Relaxed structures from a DFT study of the reaction O-H* + Hf(NEtMe)4 → O-Hf(NEtMe)3* + HNEtMe (first ligand exchange) on hydroxylated β-Ga2O3(010), with 5.8 terminal OH and 5.8 bridging OH per nm²

They can include metastable forms and reference structures, such as a clean host or a free molecule. Learned potentials proposed many of the starting structures, and made any amorphous part.

A slab (C9Ga48H55HfN3O88), relaxed in r2SCAN+rVV10 with the first 64 atoms held:
204
Lattice="11.595 0 0 -2.9132 11.8541 0 0 0 30" pbc="T T F"
H 0.086 2.013 6
H 5.876 2.017 6.003
H 3.481 5.823 6.08
H 9.279 5.826 6.08
H 0.776 6.104 6.14
H 6.575 6.106 6.142
H 3.143 9.469 6.338
H 8.938 9.467 6.337
O 2.661 6.245 6.366
O 8.458 6.245 6.366
O -0.102 5.953 6.536
O 5.697 5.956 6.538
O 8.56 10.249 6.75
O 2.764 10.25 6.752
O -0.211 1.915 6.909
O 5.583 1.913 6.912
H -0.789 7.461 7.334
H 5.008 7.463 7.335
H 4.661 0.448 7.402
H 10.461 0.448 7.402
H -1.98 11.414 7.382
H 3.818 11.414 7.382
H 4.384 3.201 7.571
H 10.173 3.206 7.567
Ga 0.117 4.928 8.009
Ga 5.914 4.929 8.009
Ga 2.827 6.977 7.999
Ga 8.624 6.977 8
O 1.466 0.061 8.066
O 7.262 0.062 8.067
O -1.32 7.886 8.054
O 4.476 7.888 8.054
O 1.3 11.826 8.138
O 7.098 11.827 8.137
O 1.547 3.789 8.156
O 7.344 3.789 8.156
O 4.306 3.982 8.152
O 10.102 3.982 8.155
O 1.374 8.075 8.206
O 7.172 8.075 8.206
Ga 1.709 9.922 8.244
Ga 7.506 9.922 8.244
Ga 1.116 1.959 8.26
Ga 6.912 1.959 8.261
Ga 2.921 4.041 9.534
Ga 8.717 4.042 9.535
Ga 4.236 1.048 9.644
Ga 10.034 1.049 9.644
O 2.686 2.036 9.598
O 8.483 2.036 9.598
O 0.06 5.902 9.586
O 5.857 5.903 9.587
O 2.857 5.961 9.554
O 8.654 5.961 9.554
Ga -0.03 7.827 9.558
Ga 5.768 7.827 9.558
O 0.17 9.834 9.603
O 5.967 9.835 9.604
Ga -1.381 10.825 9.586
Ga 4.416 10.825 9.586
O 2.834 9.941 9.747
O 8.632 9.941 9.747
O 0.026 1.931 9.768
O 5.823 1.93 9.769
O 9.945 3.979 11.049
O -1.294 7.889 11.036
O 4.508 7.87 11.043
O 1.546 3.849 11.137
O 7.336 3.857 11.134
O 4.161 3.99 11.053
Ga -0.035 4.835 11.068
Ga 5.768 4.869 11.116
Ga 2.894 7.007 11.057
Ga 8.699 7.006 11.068
O 1.328 8.017 11.133
O 7.126 8.007 11.138
O 4.274 0.047 11.185
O 10.069 0.048 11.186
Ga 1.329 1.876 11.22
Ga 7.121 1.876 11.214
Ga 1.545 9.992 11.207
Ga 7.343 9.991 11.211
O -1.403 11.82 11.153
O 4.392 11.817 11.153
Ga 3.012 4.048 12.571
Ga 8.764 4.055 12.561
O 0.045 5.909 12.563
O 2.81 5.963 12.571
O 8.616 5.968 12.586
Ga -0.135 7.826 12.563
Ga 5.68 7.801 12.563
O 0.083 9.814 12.637
O 5.89 9.791 12.641
Ga 4.347 1.064 12.723
Ga 10.145 1.069 12.726
O 0.172 1.916 12.744
O 5.958 1.931 12.742
O 2.779 2.069 12.659
O 8.564 2.065 12.651
O 5.841 5.889 12.655
O 2.705 9.934 12.738
O 8.501 9.937 12.741
Ga -1.488 10.816 12.706
Ga 4.321 10.802 12.699
O 10.08 4.007 13.99
O -1.426 7.86 14.016
O 4.39 7.868 14.018
O 4.282 4.025 14.055
Ga 0.065 4.904 14.083
Ga 8.6 6.947 14.139
Ga 2.788 7.016 14.068
O 1.221 7.97 14.126
O 4.279 0.036 14.247
O 10.062 0.021 14.238
Ga 7.208 1.906 14.223
O 1.61 3.902 14.178
O 7.424 3.929 14.185
O 7.054 7.946 14.162
Ga 1.425 9.964 14.215
Ga 7.236 9.954 14.227
O 4.367 11.822 14.241
Ga 1.41 1.885 14.259
Ga 5.861 4.941 14.269
O -1.432 11.821 14.26
Ga 3.113 4.027 15.504
Ga 8.996 3.989 15.509
Ga 5.533 7.8 15.501
Ga -0.32 7.859 15.531
O 8.59 2.146 15.591
O 2.806 2.154 15.611
O 0.095 5.975 15.594
O 2.788 5.95 15.574
O 0.04 9.7 15.589
O 5.818 9.671 15.585
O 0.04 1.934 15.662
O 5.861 2.016 15.689
O 8.65 5.881 15.676
O 2.733 9.858 15.727
O 8.532 9.907 15.737
Ga 4.244 1.047 15.8
Ga 10.016 1.01 15.8
O 5.827 5.942 15.814
Ga -1.407 10.807 15.812
Ga 4.375 10.782 15.776
H -0.08 2.754 16.188
H -0.352 5.471 16.317
H 3.256 6.422 16.292
H 9.152 6.398 16.377
H 2.189 10.264 16.44
H 6.393 1.835 16.481
H 7.997 10.29 16.471
O 10.402 4.023 16.793
O -1.371 7.515 17.02
O 4.458 7.532 17.073
O 3.903 4.254 17.165
O 4.449 0.015 17.276
O 4.422 11.708 17.334
O 7.25 11.844 17.282
H -1.782 8.28 17.435
O -1.217 11.535 17.446
H 6.801 8.616 17.522
H 7.632 2.794 17.622
H 4.123 8.262 17.603
H 0.907 0.159 17.727
H 3.822 3.493 17.748
H 10.15 3.993 17.719
H 0.653 11.718 17.663
H 3.539 11.739 17.733
H 6.368 11.727 17.674
H 8.161 4.433 18.048
Hf 5.465 5.707 18.031
H 2.418 6.289 18.223
C 7.643 3.541 18.434
C 7.111 8.351 18.538
H 8.168 8.658 18.609
H 5.395 2.032 18.781
N 6.304 3.965 18.787
N 6.994 6.916 18.765
H 9.497 2.708 19.203
H 1.953 4.085 19.252
C 2.619 6.149 19.29
C 5.534 2.918 19.428
H 5.232 8.984 19.419
H 6.465 10.26 19.364
N 4.04 5.941 19.494
H 8.974 6.584 19.457
C 6.3 9.192 19.523
C 8.484 2.924 19.556
H 0.672 5.256 19.61
H 4.548 3.302 19.702
C 1.724 5.012 19.785
C 7.93 6.528 19.809
H 2.303 7.085 19.786
H 8.067 1.968 19.874
H 7.729 5.514 20.144
H 5.994 2.556 20.356
H 8.553 3.578 20.426
H 6.576 8.959 20.553
H 7.857 7.181 20.691
H 1.85 4.83 20.853
C 4.43 6.118 20.879
H 5.507 5.986 20.992
H 4.178 7.124 21.25
H 3.944 5.393 21.548

A slab (C9Ga48H55HfN3O88), relaxed in r2SCAN+rVV10 with the first 64 atoms held:
204
Lattice="11.595 0 0 -2.9132 11.8541 0 0 0 30" pbc="T T F"
H 0.086 2.013 6
H 5.876 2.017 6.003
H 3.481 5.823 6.08
H 9.279 5.826 6.08
H 0.776 6.104 6.14
H 6.575 6.106 6.142
H 3.143 9.469 6.338
H 8.938 9.467 6.337
O 2.661 6.245 6.365
O 8.458 6.245 6.366
O -0.102 5.953 6.536
O 5.697 5.956 6.537
O 2.764 10.25 6.752
O 8.56 10.249 6.75
O -0.211 1.915 6.909
O 5.583 1.913 6.912
H -0.789 7.461 7.335
H 5.008 7.463 7.335
H 4.661 0.448 7.402
H 10.461 0.448 7.402
H -1.98 11.414 7.382
H 3.818 11.414 7.382
H 4.384 3.201 7.571
H 10.173 3.206 7.567
Ga 0.117 4.928 8.009
Ga 5.914 4.929 8.009
Ga 2.827 6.977 7.999
Ga 8.624 6.977 8
O 1.466 0.061 8.066
O 7.263 0.061 8.067
O -1.32 7.886 8.054
O 4.477 7.888 8.054
O 1.3 11.826 8.139
O 7.098 11.827 8.137
O 1.547 3.789 8.156
O 7.344 3.789 8.156
O 4.306 3.982 8.152
O 10.102 3.982 8.155
O 1.374 8.075 8.207
O 7.172 8.075 8.207
Ga 1.709 9.922 8.244
Ga 7.506 9.922 8.243
Ga 1.116 1.959 8.26
Ga 6.912 1.959 8.261
Ga 2.921 4.041 9.534
Ga 8.717 4.042 9.535
Ga 4.236 1.048 9.645
Ga 10.034 1.049 9.644
O 2.686 2.036 9.598
O 8.483 2.036 9.598
O 0.06 5.902 9.586
O 5.857 5.903 9.587
O 2.857 5.961 9.554
O 8.654 5.961 9.555
Ga -0.029 7.827 9.558
Ga 5.768 7.827 9.558
O 0.17 9.835 9.603
O 5.967 9.835 9.604
Ga -1.381 10.825 9.586
Ga 4.416 10.825 9.586
O 2.834 9.941 9.747
O 8.632 9.941 9.747
O 0.026 1.931 9.768
O 5.823 1.93 9.769
O 4.15 3.973 11.043
O 9.946 3.979 11.049
O -1.295 7.88 11.04
O 4.506 7.885 11.04
O 1.539 3.846 11.131
O 7.338 3.844 11.137
Ga -0.036 4.838 11.068
Ga 5.761 4.834 11.065
Ga 2.898 7.011 11.062
Ga 8.694 7 11.075
O 1.329 8.018 11.139
O 7.129 8.015 11.139
O 10.073 0.048 11.188
O 4.276 0.051 11.191
Ga 1.329 1.867 11.22
Ga 7.129 1.864 11.224
Ga 1.549 9.996 11.213
Ga 7.347 9.993 11.213
O -1.404 11.813 11.157
O 4.396 11.81 11.162
Ga 2.982 4.041 12.556
Ga 8.782 4.038 12.566
O 0.047 5.903 12.568
O 5.846 5.903 12.56
O 2.814 5.961 12.573
O 8.615 5.958 12.596
Ga -0.131 7.822 12.564
Ga 5.675 7.819 12.566
O 0.087 9.806 12.648
Ga 4.353 1.069 12.736
Ga 10.152 1.058 12.736
O 0.173 1.918 12.745
O 2.774 2.057 12.654
O 8.575 2.054 12.664
O 5.887 9.802 12.654
O 2.704 9.946 12.748
O 8.502 9.94 12.749
Ga -1.483 10.816 12.716
Ga 4.318 10.818 12.727
O 5.978 1.911 12.753
O 4.299 4 13.981
O 10.092 4.004 14.004
O -1.414 7.848 14.027
O 4.382 7.848 14.018
Ga 0.087 4.884 14.08
Ga 5.885 4.887 14.074
Ga 2.791 6.974 14.101
Ga 8.597 6.962 14.137
O 1.643 3.906 14.16
O 7.442 3.908 14.171
O 7.037 7.937 14.159
O 1.236 7.951 14.151
Ga 7.231 9.95 14.234
Ga 1.435 9.976 14.228
O 4.262 0.046 14.262
O 10.062 0.027 14.259
Ga 1.414 1.896 14.258
Ga 7.208 1.883 14.273
O -1.441 11.826 14.27
O 4.364 11.812 14.293
Ga 3.231 3.989 15.508
Ga 9.009 3.994 15.518
Ga -0.278 7.849 15.522
Ga 5.477 7.831 15.539
O 0.021 1.968 15.644
O 2.782 2.165 15.633
O 8.577 2.166 15.643
O 0.114 5.941 15.602
O 2.854 5.895 15.622
O 5.915 5.937 15.606
O 0.04 9.701 15.585
O 5.842 9.672 15.602
O 5.813 1.983 15.655
O 8.67 5.897 15.682
O 2.724 9.885 15.721
O 8.535 9.873 15.738
Ga 4.211 1.029 15.836
Ga 10.006 1.025 15.82
Ga -1.413 10.795 15.812
Ga 4.382 10.759 15.839
H -0.023 2.739 16.238
H 5.789 2.739 16.268
H 5.427 5.398 16.288
H -0.348 5.459 16.328
H 3.389 6.401 16.289
H 9.219 6.382 16.358
H 2.196 10.242 16.468
H 7.998 10.273 16.46
O 4.513 4.085 16.875
O 10.322 4.051 16.882
O 4.374 7.605 17.019
O -1.264 7.517 17.056
O 4.418 0.012 17.312
O 10.223 0.012 17.297
H -1.619 8.303 17.481
O -1.276 11.5 17.462
O 4.551 11.534 17.453
H 0.815 0.081 17.724
H 6.634 0.085 17.734
H 4.138 4.445 17.717
H 0.626 11.715 17.703
H 6.43 11.717 17.69
H 10.003 4.056 17.788
H 1.664 5.954 17.81
H 7.881 7.331 17.855
H 7.42 4.962 18.216
H 1.692 4.251 18.261
H 6.248 9.221 18.314
H 2.24 8.582 18.525
C 1.901 5.27 18.626
H 7.893 9.641 18.74
Hf 4.501 7.103 18.887
C 7.51 7.519 18.877
C 7.071 8.969 18.995
N 3.279 5.437 19.06
C 6.966 5.216 19.191
N 6.451 6.57 19.193
H 2.548 10.158 19.247
H 6.178 4.484 19.375
H 1.196 5.469 19.446
H 4.422 2.94 19.507
H 8.37 7.345 19.543
C 2.468 9.086 19.476
H 2.7 2.818 19.855
H 7.741 5.078 19.959
N 3.705 8.566 20.045
H 6.756 9.206 20.013
H 1.597 8.934 20.125
C 3.642 3.239 20.211
C 3.552 4.758 20.328
H 4.504 5.136 20.737
H 4.242 10.357 20.991
H 2.782 5.026 21.068
H 3.862 2.789 21.181
C 4.146 9.283 21.223
H 5.147 8.928 21.488
H 2.233 9.5 22.245
C 3.233 9.108 22.434
H 3.141 8.05 22.688
H 3.638 9.638 23.299
